Relaxed structures: amorphous SiO2/HfO2 with an oxide layer of 75% Nd and 25% Ge

Each slab has the added oxide between SiO2 below and HfO2 above. Learned potentials melted, quenched and relaxed it. DFT then relaxed only its middle, for up to 12 steps.

A slab (Ge2Hf24Nd6O109Si24), relaxed in r2SCAN:
165
Lattice="10.5 0 0 0 10.5 0 0 0 29" pbc="T T F"
O 3.696 0.195 5.048
O 1.957 2.213 5.086
O 0.95 10.071 5.135
O 6.264 9.827 5.248
O 7.103 7.134 5.421
O 8.821 9.131 5.431
Si 2.177 0.62 5.508
O 6.562 4.452 5.516
O 9.173 5.46 5.512
O 1.336 4.87 5.602
O 0.394 7.495 5.763
Si 5.102 0.3 5.904
O 3.919 3.954 5.861
Si 7.304 8.705 5.876
Si 10.387 9.056 5.919
O 5.554 1.892 6.024
Si 2.313 3.588 5.952
Si 7.601 5.665 5.958
Si 0.138 5.901 6.113
Si 5.445 3.518 6.318
O 2.238 0.575 7.117
O 4.855 10.169 7.389
O 2.057 3.175 7.5
O 6.982 8.707 7.49
O 10.259 9.547 7.462
O 7.612 5.646 7.581
O 0.058 5.784 7.727
O 5.776 3.847 7.908
Si 1.889 1.726 8.184
O 4.657 7.613 8.294
Si 5.565 8.991 8.254
O 0.335 1.472 8.58
Si 6.919 4.729 8.712
Si 10.296 10.442 8.79
O 1.93 6.906 8.928
O 8.742 0.543 9.041
O 7.938 3.442 9.085
Si 0.737 5.767 9.168
Si 3.517 7.077 9.351
O 2.765 1.584 9.529
O 5.824 9.537 9.732
Si 8.276 1.973 9.813
O 1.563 4.517 9.827
O 3.974 5.571 9.804
O 7.125 5.778 9.975
O 9.926 5.867 10.137
O 0.256 9.578 10.067
O 6.768 1.53 10.267
Si 2.89 4.781 10.746
Si 8.482 6.303 10.742
O 3.354 8.049 10.662
Si 6.055 0.221 10.824
O 9.294 2.215 11.005
O 8.719 7.917 10.955
Si 3.229 1.743 11.065
O 4.548 0.808 11.237
O 3.482 3.378 11.324
Si 10.074 8.793 11.34
O 0.744 7.707 11.752
O 2.441 5.891 11.876
Si 2.39 7.557 11.903
O 6.524 10.085 12.201
O 2.358 1.256 12.317
O 8.307 5.693 12.262
O 9.715 9.768 12.544
O 5.559 5.489 12.591
Nd 10.482 1.661 12.777
O 0.955 3.697 13.101
Si 7.003 5.049 13.073
O 2.794 8.277 13.234
Nd 4.387 9.908 13.339
O 7.361 3.509 13.368
Nd 0.368 5.728 13.717
O 5.723 8.075 13.708
Nd 7.889 9.069 13.948
Nd 2.965 3.085 14.134
Ge 5.132 6.536 14.219
O 3.56 5.772 14.297
O 9.056 1.824 14.513
O 6.826 5.752 14.582
O 4.335 1.235 14.743
Si 8.208 3.125 14.742
O 9.239 7.184 14.717
O 9.234 4.432 15.023
O 6.779 0.064 15.101
O 1.398 1.847 15.363
O 1.587 4.95 15.616
O 4.333 3.825 15.858
Ge 5.394 0.553 15.986
O 7.279 3.223 16.047
Hf 8.199 6.162 16.091
O 4.882 6.866 16.119
Hf 3.365 5.546 16.357
O 4.571 9.56 16.368
O 1.321 9.823 16.626
Si 1.435 0.938 16.701
O 7.484 7.945 16.756
Nd 0.204 3.747 16.907
Hf 5.743 3.617 17.265
O 5.788 1.479 17.438
O 9.522 5.607 17.447
O 2.715 1.385 17.608
O 0.112 1.509 17.58
O 6.76 5.407 17.686
O 2.833 7.086 17.744
Hf 4.787 8.274 17.858
O 4.011 4.704 18.195
Hf 1.455 8.637 18.243
O 10.069 7.941 18.317
Hf 8.095 8.563 18.49
O 8.552 10.434 18.728
O 1.228 4.886 18.811
O 3.379 9.366 18.83
O 6.194 9.434 18.824
O 6.333 3.279 19.173
Hf 6.626 1.042 19.357
Hf 10.145 6.043 19.372
Hf 2.925 0.75 19.489
Hf 10.114 1.034 19.512
Hf 3.008 5.857 19.497
O 1.043 10.078 19.519
O 8.802 4.568 19.731
Hf 6.999 5.112 19.668
O 4.764 6.935 19.756
O 8.158 7.114 19.914
O 4.746 1.465 20.005
O 1.359 2.03 20.038
O 1.413 7.188 19.99
O 8.344 1.927 20.063
O 3.074 0.675 21.633
O 6.579 0.675 21.633
O 10.077 0.675 21.634
O 3.082 5.926 21.633
O 6.583 5.925 21.63
O 10.079 5.924 21.632
O 3.083 3.202 21.833
O 6.584 3.204 21.83
O 10.082 3.203 21.831
O 3.082 8.454 21.827
O 6.58 8.453 21.825
O 10.082 8.453 21.827
Hf 1.331 2.091 22.119
Hf 4.834 2.093 22.117
Hf 8.332 2.09 22.119
Hf 1.332 7.342 22.114
Hf 4.831 7.341 22.113
Hf 8.331 7.341 22.112
Hf 3.083 4.677 23.219
Hf 6.584 4.68 23.217
Hf 10.082 4.677 23.219
Hf 3.08 9.928 23.218
Hf 6.58 9.925 23.216
Hf 10.08 9.927 23.217
O 1.329 0.722 23.591
O 4.828 0.723 23.589
O 8.33 0.724 23.594
O 1.331 3.531 23.647
O 4.835 3.533 23.644
O 8.333 3.534 23.644
O 1.333 5.972 23.588
O 4.834 5.973 23.587
O 8.331 5.976 23.59
O 1.33 8.782 23.64
O 4.831 8.781 23.64
O 8.329 8.782 23.637

A slab (Ge2Hf24Nd6O109Si24), relaxed in r2SCAN:
165
Lattice="10.5 0 0 0 10.5 0 0 0 29" pbc="T T F"
O 8.274 3.358 5.09
O 6.327 1.685 5.171
O 5.627 4.313 5.406
O 10.084 5.055 5.499
O 4.597 10.316 5.531
O 1.891 0.118 5.63
Si 6.782 3.162 5.662
O 0.167 2.249 5.805
Si 9.652 3.538 5.946
O 9.786 10.264 5.931
O 1.067 7.062 5.952
O 9.02 7.674 5.972
O 7.184 9.766 6.034
Si 5.993 0.391 6.099
O 3.303 5.57 6.247
O 3.271 8.268 6.171
Si 0.534 0.724 6.334
Si 10.114 6.482 6.31
Si 3.222 9.884 6.252
Si 8.67 9.215 6.462
Si 4.653 4.762 6.671
Si 2.508 6.942 6.664
O 6.888 3.154 7.29
O 4.352 3.371 7.508
O 9.363 3.619 7.529
O 5.704 0.952 7.623
O 5.41 5.811 7.637
O 3.261 10.345 7.804
O 9.987 6.098 7.902
O 0.81 0.624 7.963
Si 5.638 2.513 8.096
O 8.748 9.251 8.084
O 2.224 7.022 8.256
Si 9.175 4.836 8.568
O 6.569 7.898 8.582
O 7.698 5.417 8.832
Si 6.348 6.304 8.837
Si 2.168 0.381 8.853
Si 7.773 8.752 9.259
O 1.875 4.613 9.407
O 2.205 1.879 9.618
Si 1.916 6.244 9.641
O 5.948 2.216 9.674
O 9.542 4.247 9.989
O 7.247 10.119 10.048
O 0.609 7.056 10.115
O 4.626 10.463 10.146
O 2.125 9.877 10.155
O 5.769 6.286 10.344
O 8.55 7.772 10.293
Si 6.018 0.738 10.438
Si 2.184 3.35 10.438
O 3.008 6.378 10.798
Si 9.941 7.386 11.172
Si 3.488 9.914 11.161
O 0.801 3.357 11.416
O 3.453 3.4 11.375
Si 9.925 4.311 11.554
O 3.925 8.509 11.778
O 9.867 5.91 11.948
Si 6.194 6.327 11.907
O 6.234 0.883 12.009
O 10.087 8.738 12.013
Nd 0.747 0.775 12.138
O 7.064 5.035 12.198
Si 3.416 7.018 12.22
O 3.087 0.415 12.332
O 8.986 3.46 12.567
O 6.902 7.619 12.604
Nd 7.874 9.748 12.605
O 4.781 6.247 12.771
Nd 4.285 2.383 13.281
Si 7.649 4.071 13.4
O 2.35 6.966 13.373
O 9.619 0.298 13.607
O 1.614 2.077 13.62
O 6.46 3.079 13.773
O 8.163 5.015 14.623
O 6.829 9.629 14.773
Si 1.456 3.056 14.88
O 0.491 4.368 14.889
O 2.995 3.64 15.001
Nd 6.41 7.237 14.98
Nd 2.515 5.92 15.363
O 4.86 1.312 15.509
Ge 6.442 0.564 15.706
Nd 9.981 0.214 15.846
O 7.966 1.423 15.936
O 0.903 2.022 16.025
O 4.46 7.055 16.095
Hf 9.575 5.295 16.218
O 0.64 6.744 16.264
O 8.034 6.902 16.386
O 6.205 0.538 17.49
O 8.454 4.098 17.506
O 2.58 0.726 17.624
Hf 4.324 1.771 17.564
O 0.402 4.215 17.651
O 10.108 9.169 17.673
O 5.973 8.497 17.778
O 2.833 8.576 17.825
O 9.73 1.356 17.948
O 2.944 3.23 17.944
Ge 4.356 7.443 17.887
Hf 7.803 2.156 17.999
O 5.929 3.051 17.961
Hf 1.127 2.209 18.1
O 2.947 6.178 18.105
O 9.58 6.473 18.207
Hf 0.967 7.367 18.224
O 5.654 6.167 18.449
Hf 7.601 7.16 18.365
O 4.477 0.679 19.328
Hf 9.69 4.756 19.338
Hf 6.136 9.905 19.323
Hf 2.708 9.98 19.326
O 7.834 0.61 19.414
Hf 6.223 4.477 19.411
Hf 2.544 4.647 19.395
Hf 9.76 10.197 19.37
O 1.025 0.71 19.598
O 7.827 5.751 19.74
O 0.946 5.942 19.704
O 7.921 8.623 19.729
O 7.972 3.245 19.823
O 4.431 8.57 19.814
O 0.951 8.693 19.827
O 0.926 3.351 19.871
O 4.386 3.864 19.953
O 2.679 4.546 21.5
O 6.18 4.55 21.501
O 9.671 4.551 21.502
O 2.679 9.795 21.495
O 6.18 9.799 21.497
O 9.67 9.799 21.497
O 2.682 2.02 21.691
O 6.184 2.022 21.697
O 9.682 2.023 21.694
O 2.681 7.269 21.693
O 6.182 7.271 21.697
O 9.68 7.272 21.695
Hf 0.932 3.135 21.983
Hf 4.432 3.135 21.982
Hf 7.931 3.14 21.985
Hf 0.932 8.383 21.979
Hf 4.433 8.384 21.98
Hf 7.931 8.389 21.983
Hf 2.682 0.548 23.078
Hf 6.183 0.549 23.082
Hf 9.681 0.55 23.081
Hf 2.682 5.798 23.083
Hf 6.183 5.8 23.086
Hf 9.68 5.801 23.086
O 0.929 9.754 23.448
O 0.933 1.695 23.507
O 4.431 1.695 23.508
O 7.933 1.697 23.509
O 0.93 4.505 23.454
O 4.432 4.504 23.456
O 7.929 4.506 23.464
O 0.932 6.947 23.508
O 4.431 6.947 23.51
O 7.933 6.948 23.511
O 4.431 9.754 23.451
O 7.93 9.755 23.458

A slab (Ge2Hf24Nd6O109Si24), relaxed in r2SCAN:
165
Lattice="10.5 0 0 0 10.5 0 0 0 30" pbc="T T F"
O 10.432 10.447 5.322
O 2.629 0.649 5.423
O 0.204 5.222 5.42
O 7.85 9.579 5.446
O 2.8 4.302 5.54
O 0.784 2.546 5.601
O 8.093 5.905 5.611
O 5.471 4.987 5.652
O 6.049 7.687 5.805
O 9.876 7.841 5.774
O 5.212 10.276 5.819
Si 1.084 0.961 5.904
Si 1.238 4.073 6.002
Si 9.383 9.387 6.016
O 4.524 2.376 6.136
Si 6.55 6.152 6.119
Si 9.622 6.257 6.121
Si 4.257 4.004 6.235
Si 6.425 9.243 6.203
Si 4.026 0.804 6.292
O 1.032 0.646 7.492
O 1.184 4.244 7.613
O 9.28 9.691 7.621
O 6.723 6.075 7.713
O 9.85 6.064 7.74
O 3.598 0.367 7.825
O 4.113 4.438 7.793
O 6.734 9.429 7.806
Si 2.177 0.593 8.614
Si 0.467 5.274 8.633
Si 8.024 10.09 8.569
O 7.815 1.216 8.659
O 1.676 6.455 8.8
O 5.628 2.714 8.939
Si 5.946 6.434 9.134
O 4.353 6.934 9.098
Si 4.75 3.973 9.213
O 2.087 2.023 9.332
Si 6.859 2.024 9.733
O 1.775 9.999 9.688
Si 2.889 6.723 9.825
O 5.747 5.031 9.881
O 8.317 9.564 10.041
O 0.186 4.787 10.128
O 6.882 7.241 10.171
O 7.764 3.174 10.407
O 3.78 3.595 10.399
Si 2.736 2.444 10.735
O 2.756 7.995 10.826
O 6.196 1.111 10.92
O 2.617 5.623 11.027
O 0.097 8.566 11.013
Si 1.628 9.143 11.033
O 3.523 1.159 11.292
Si 1.242 4.784 11.403
Si 9.178 9.257 11.354
O 1.595 3.194 11.608
O 8.234 5.467 11.695
Si 7.323 6.834 11.71
Si 7.802 3.873 11.874
Si 4.974 0.804 11.978
O 9.498 0.172 12.123
O 8.262 8.175 12.201
O 1.964 9.656 12.492
O 5.039 9.793 12.483
O 8.89 2.842 12.672
O 6.522 3.899 12.791
O 0.721 5.403 12.762
O 6.128 6.87 12.782
Si 8.955 1.287 13.225
O 4.999 1.826 13.255
Nd 3.128 7.263 13.529
O 7.716 0.509 13.923
O 2.424 2.346 13.971
Nd 6.423 8.886 13.974
Nd 1.57 0.24 14.393
O 10.058 1.445 14.438
Si 3.932 2.075 14.436
Nd 0.53 4.081 14.579
O 2.675 5.405 14.797
O 1.558 8.315 14.756
Nd 6.648 4.482 14.922
O 4.578 7.964 15.198
O 3.857 0.657 15.277
O 8.972 4.923 15.332
O 4.491 3.262 15.418
O 7.074 6.762 15.744
Nd 8.546 0.251 16.137
Ge 3.427 4.571 16.145
O 9.355 8.262 16.133
O 7.34 2.671 16.218
Ge 0.628 8.193 16.205
O 6.378 9.712 16.254
O 1.925 3.425 16.415
O 4.928 5.524 16.439
O 0.486 6.28 16.478
O 0.571 10.121 16.471
Hf 8.783 6.298 16.734
Hf 5.55 7.415 16.922
Hf 4.772 0.216 17.069
O 1.655 8.146 17.747
O 2.833 1.016 17.829
O 2.986 4.853 18.025
Hf 7.161 2.801 18.139
O 8.207 4.774 18.125
O 7.424 7.75 18.089
O 4.421 9.033 18.119
O 8.441 1.17 18.161
O 5.708 1.418 18.156
Hf 1.921 2.828 18.352
Hf 1.3 6.127 18.363
Hf 1.396 10.178 18.399
O 0.451 4.326 18.893
O 9.925 6.712 18.916
O 0.531 1.497 18.953
O 4.829 6.677 19.014
O 5.689 3.889 19.062
O 10.068 9.6 19.229
Hf 8.568 8.186 19.543
Hf 4.286 4.834 19.804
Hf 9.279 0.95 19.894
Hf 9.182 4.788 19.882
Hf 3.882 8.223 19.883
O 2.422 6.633 20.041
O 8.538 2.868 20.062
O 2.842 3.196 20.085
O 2.361 9.736 20.103
O 7.786 10.006 20.291
O 8.048 6.478 20.538
O 5.388 8.457 21.39
O 0.306 4.833 21.632
O 5.452 5.18 21.619
O 0.283 1.144 21.705
O 0.42 8.176 21.825
O 2.896 8.263 21.831
O 5.708 1.297 21.888
O 2.974 4.801 21.89
O 2.914 1.145 21.976
Hf 2.074 3.009 22.118
Hf 1.867 6.463 22.136
Hf 6.9 9.958 22.124
O 8.169 4.502 22.18
Hf 1.785 9.959 22.2
Hf 7.11 6.328 22.307
O 8.145 8.353 22.351
O 8.219 0.869 22.776
Hf 4.384 8.236 23.245
Hf 7.021 2.807 23.266
Hf 9.748 4.687 23.364
Hf 4.503 4.937 23.399
Hf 9.806 8.028 23.402
Hf 4.436 1.05 23.497
Hf 9.98 1.35 23.497
O 0.744 3.013 23.643
O 3.66 3.014 23.568
O 0.553 6.439 23.706
O 3.24 6.554 23.734
O 5.732 6.766 23.681
O 5.679 9.773 23.693
O 8.613 6.379 23.825
O 0.152 9.924 23.85
O 3.129 9.896 23.807
O 8.831 2.959 24.206
O 6.192 4.292 24.185
O 5.961 1.74 24.505

A slab (Ge2Hf24Nd6O109Si24), relaxed in r2SCAN:
165
Lattice="10.5 0 0 0 10.5 0 0 0 29" pbc="T T F"
O 8.019 7.15 5.082
O 6.321 9.27 5.188
O 5.318 6.712 5.334
O 8.17 0.663 5.538
O 4.869 4.063 5.475
O 5.598 1.404 5.71
O 0.346 6.641 5.73
Si 6.573 7.713 5.661
O 3.066 2.214 5.888
Si 6.651 0.181 5.975
O 2.818 5.676 5.981
O 0.367 1.914 6.126
Si 4.449 5.534 6.075
Si 9.285 6.987 6.121
Si 4.62 2.615 6.208
O 8.524 3.012 6.307
Si 9.27 1.555 6.403
O 1.88 10.378 6.453
Si 1.857 1.486 6.685
Si 1.638 6.504 6.732
O 9.398 8.479 6.773
O 8.886 5.684 7.003
O 2.342 7.92 7.051
O 6.735 7.722 7.28
Si 8.494 4.187 7.42
O 6.513 10.289 7.573
O 9.37 0.597 7.726
O 4.791 5.529 7.67
Si 1.972 9.331 7.686
O 4.869 2.918 7.809
Si 9.541 9.507 8.029
O 7.057 4.287 8.12
O 1.124 5.967 8.198
O 2.27 1.735 8.273
O 9.59 3.572 8.448
Si 6.81 8.898 8.39
Si 5.484 4.293 8.465
O 0.569 9.319 8.523
O 3.149 9.835 8.678
O 8.345 9.024 9.06
Si 2.948 0.774 9.457
O 5.75 8.733 9.524
Si 0.991 5.623 9.794
Si 9.905 3.181 9.98
O 5.322 4.643 10.026
O 4.352 1.174 10.168
O 10.11 1.586 10.234
O 0.734 4.057 10.241
O 10.282 6.508 10.324
O 2.454 5.905 10.436
O 1.97 0.666 10.736
O 8.625 3.573 10.893
Si 5.517 8.265 11.056
O 3.949 7.88 11.177
Nd 8.876 7.866 11.232
Si 0.471 0.737 11.33
O 6.547 1.897 11.424
O 6.649 7.205 11.432
Si 4.914 1.741 11.591
Si 5.147 4.535 11.639
Si 3.04 6.658 11.724
O 10.484 9.743 11.696
O 4.254 3.21 11.819
Si 7.585 3.024 11.992
O 5.689 9.59 11.97
O 6.609 4.295 12.351
O 4.284 5.715 12.405
O 0.449 1.639 12.71
O 1.925 7.029 12.793
O 4.525 1.11 13.046
O 8.418 2.441 13.28
O 9.06 8.159 13.417
Ge 4.811 9.941 13.475
Nd 1.039 8.86 13.815
Si 9.836 1.763 13.914
O 9.308 5.525 13.872
O 3.36 9.105 13.875
O 9.662 0.265 14.498
Si 8.998 6.944 14.489
Nd 4.997 6.89 14.719
O 5.911 9.361 14.67
O 5.634 4.644 15.031
O 10.241 2.788 15.089
O 7.496 7.03 15.142
Nd 8.192 4.209 15.496
O 10.086 7.726 15.507
Nd 8.002 9.528 15.504
Nd 1.434 4.503 15.557
O 6.516 2.142 15.739
O 3.366 2.664 15.696
Ge 5.047 3.158 15.697
O 3.091 6.522 15.706
O 10.064 5.294 16.489
O 5.04 8.235 17.341
O 1.453 8.177 17.45
O 8.382 0.359 17.46
O 1.422 0.519 17.542
O 8.475 2.891 17.533
O 1.342 3.03 17.456
O 5.017 3.112 17.534
O 7.789 5.415 17.51
O 8.343 8.136 17.514
O 4.893 0.595 17.599
O 1.708 5.626 17.617
O 4.958 5.77 17.638
Hf 10.258 7.008 17.575
Hf 3.225 7.007 17.728
Hf 3.121 1.795 17.795
Hf 6.688 1.788 17.895
Hf 10.201 1.795 17.89
Hf 6.618 7.006 17.989
Hf 1.444 9.585 19.021
Hf 4.917 9.651 19.028
Hf 1.41 4.38 19.121
Hf 4.917 4.439 19.138
Hf 8.419 4.361 19.091
Hf 8.444 9.558 19.107
O 3.165 3.232 19.225
O 3.222 8.523 19.195
O 10.187 8.501 19.205
O 10.188 3.195 19.347
O 6.68 3.231 19.351
O 10.099 5.766 19.395
O 6.649 8.508 19.381
O 3.144 0.535 19.501
O 6.704 0.515 19.509
O 10.125 0.528 19.483
O 3.202 5.782 19.56
O 6.636 5.792 19.637
O 1.414 4.634 21.207
O 4.909 4.635 21.209
O 8.419 4.638 21.209
O 1.409 9.885 21.202
O 4.919 9.886 21.203
O 8.414 9.887 21.202
O 1.418 1.913 21.39
O 4.912 1.914 21.395
O 8.415 1.913 21.395
O 1.415 7.159 21.4
O 4.914 7.161 21.397
O 8.412 7.162 21.398
Hf 3.164 0.796 21.681
Hf 6.664 0.796 21.683
Hf 10.166 0.794 21.682
Hf 3.164 6.043 21.692
Hf 6.663 6.046 21.689
Hf 10.163 6.043 21.692
Hf 1.416 3.378 22.788
Hf 4.913 3.378 22.79
Hf 8.417 3.379 22.788
Hf 1.414 8.629 22.787
Hf 4.915 8.63 22.786
Hf 8.414 8.633 22.787
O 3.161 9.92 23.149
O 3.164 2.226 23.215
O 6.664 2.232 23.211
O 10.167 2.229 23.209
O 3.16 4.669 23.166
O 6.664 4.672 23.16
O 10.168 4.671 23.166
O 3.166 7.479 23.218
O 6.662 7.482 23.215
O 10.162 7.481 23.215
O 6.666 9.925 23.158
O 10.163 9.923 23.157

A slab (Ge2Hf24Nd6O109Si24), relaxed in r2SCAN:
165
Lattice="10.5 0 0 0 10.5 0 0 0 30" pbc="T T F"
O 5.676 0.878 5.489
O 5.989 3.707 5.621
O 4.788 8.552 5.705
O 7.83 5.786 5.896
O 5.156 6.067 6.251
O -0.001 6.681 6.344
Si 5.198 10.013 6.308
Si 5.959 2.256 6.371
Si 6.423 5.077 6.397
O 2.629 6.923 6.383
Si 4.192 7.309 6.611
O 8.448 8.192 6.744
O 2.158 2.069 6.765
O 1.403 4.589 6.76
Si 8.938 6.659 6.751
O 8.978 0.225 6.979
O 7.445 2.252 6.994
O 3.774 10.405 6.977
Si 1.363 6.176 7.083
O 10.113 2.678 7.287
O 6.44 9.789 7.329
Si 1.163 3.161 7.447
O 4.737 2.256 7.471
Si 8.029 9.513 7.537
Si 3.377 1.341 7.561
Si 8.837 1.728 7.591
O 6.666 4.734 7.991
O 4.245 7.67 8.208
O 8.926 6.031 8.262
O 1.363 6.406 8.711
O 6.693 7.176 8.832
Si 7.486 5.762 8.945
O 1.645 3.34 9.002
O 2.813 1.052 9.058
O 8.263 9.516 9.147
O 8.643 1.626 9.199
Si 5.213 7.354 9.449
O 0.016 8.323 9.609
O 4.737 5.85 9.94
Si 2.575 2.448 9.954
Si 0.891 7.068 10.063
O 3.908 3.299 10.194
Si 9.316 9.187 10.298
O 7.596 5.406 10.495
O 4.981 8.472 10.54
Si 8.497 1.72 10.821
Si 4.282 4.692 10.939
O 9.985 0.052 10.968
O 7.417 2.938 10.987
O 2.199 7.476 11.025
O 0.437 5.944 11.179
O 1.81 2.007 11.293
Nd 3.362 9.713 11.37
O 7.601 0.528 11.491
Si 7.099 4.35 11.616
O 4.891 0.747 11.716
O 8.983 8.437 11.708
O 9.683 2.409 11.793
O 3.005 5.098 11.835
O 5.499 4.383 11.957
Si 1.825 6.167 12.061
Si 0.694 2.493 12.378
Si 6.286 0.602 12.485
Ge 9.892 9.675 12.659
O 1.097 9.251 12.812
O 0.946 3.906 13.101
O 7.737 4.744 13.054
O 6.202 7.026 13.237
O 6.254 9.681 13.296
O 3.865 8.577 13.438
O 0.757 1.416 13.602
O 6.636 1.754 13.586
O 1.72 6.477 13.642
Si 5.484 8.378 13.828
O 3.356 2.021 14.049
Si 7.17 5.966 14.034
O 9.107 10.259 14.033
O 8.547 6.715 14.479
Hf 1.948 8.453 14.526
Si 2.018 1.481 14.726
Nd 8.762 1.849 14.748
Nd 5.236 3.111 14.896
Hf 1.664 4.531 14.914
O 6.318 5.282 15.206
O 2.202 10.439 15.251
O 3.5 4.76 15.444
O 5.568 8.31 15.448
O 1.433 2.656 15.749
O 0.281 8.062 15.668
Ge 9.61 6.751 15.837
O 0.254 5.404 15.966
O 2.982 7.936 16.117
O 7.112 2.509 16.185
Nd 4.334 10.025 16.55
Nd 4.692 6.391 16.634
O 4.375 1.88 16.79
O 9.56 2.119 16.869
O 8.716 6.934 17.304
Nd 1.285 7.96 17.93
Hf 7.808 2.876 18.007
O 5.923 4.272 18.094
O 6.155 9.623 18.114
O 2.775 9.655 18.121
O 9.382 4.276 18.21
Hf 0.362 2.758 18.251
O 9.434 9.267 18.303
O 2.396 3.55 18.383
O 3.028 6.35 18.391
Hf 4.441 2.842 18.485
O 5.946 6.955 18.518
Hf 7.651 8.192 18.54
O 6.311 1.86 18.979
O 0.974 1.106 19.186
O 9.056 1.81 19.284
O 0.673 6.418 19.555
Hf 2.339 5.115 19.713
Hf 9.693 0.01 19.78
Hf 5.85 0.101 19.834
O 4.022 1.365 19.763
Hf 6.174 5.43 19.787
Hf 9.491 5.404 19.849
Hf 2.551 10.483 19.867
O 7.966 6.752 19.968
O 0.595 3.937 20.242
O 7.701 4.159 20.243
O 4.307 4.366 20.215
O 0.854 9.307 20.313
O 7.704 9.573 20.252
O 4.288 9.371 20.371
O 2.503 0.038 21.948
O 6.003 0.041 21.948
O 9.496 0.042 21.949
O 2.505 5.287 21.947
O 6.002 5.291 21.947
O 9.496 5.292 21.947
O 2.508 2.762 22.139
O 6.008 2.764 22.144
O 9.508 2.766 22.145
O 2.509 8.012 22.14
O 6.009 8.015 22.145
O 9.507 8.016 22.145
Hf 0.758 3.878 22.431
Hf 4.258 3.879 22.431
Hf 7.756 3.881 22.434
Hf 0.758 9.128 22.432
Hf 4.259 9.129 22.433
Hf 7.757 9.132 22.436
Hf 2.508 1.292 23.531
Hf 6.008 1.294 23.534
Hf 9.507 1.296 23.534
Hf 2.508 6.542 23.53
Hf 6.008 6.542 23.533
Hf 9.507 6.545 23.532
O 0.755 -0.001 23.901
O 4.258 -0.001 23.904
O 7.753 0.002 23.908
O 0.755 5.249 23.899
O 4.258 5.248 23.903
O 7.753 5.252 23.906
O 0.76 2.44 23.958
O 4.256 2.441 23.958
O 7.759 2.444 23.96
O 0.76 7.69 23.957
O 4.257 7.69 23.959
O 7.759 7.693 23.96
